Relaxed surfaces of OZr6Au2 (I4/mmm)

Miller indices refer to the conventional cell with roughly a = 4.5 Å, c = 16.9 Å. A slab's termination, or an adsorbate's site, needn't be the most stable one. Unless it was free, the lattice is the bulk crystal's, which may come from another functional.

A (001) slab with Zr2O beyond the crystal's formula (Au2O2Zr8), relaxed in PBE:
12
Lattice="4.554 0 0 0 4.554 0 0 0 23.4366" pbc="T T F"
O 0 0 7.346
Zr 2.277 0 7.612
Zr 0 2.277 7.612
Zr 2.277 2.277 9.749
Zr 0 0 9.752
Au 2.277 0 11.718
Au 0 2.277 11.718
Zr 0 0 13.687
Zr 2.277 2.277 13.684
Zr 2.277 0 15.825
Zr 0 2.277 15.825
O 2.277 2.277 16.09

A (001) slab with Au2 beyond the crystal's formula (Au4OZr6), relaxed in PBE:
11
Lattice="4.554 0 0 0 4.554 0 0 0 23.4366" pbc="T T F"
Au 2.277 0 7.625
Au 0 2.277 7.625
Zr 0 0 9.371
Zr 2.277 2.277 9.482
Zr 2.277 0 11.718
Zr 0 2.277 11.718
O 2.277 2.277 11.718
Zr 2.277 2.277 13.954
Zr 0 0 14.066
Au 2.277 0 15.812
Au 0 2.277 15.812
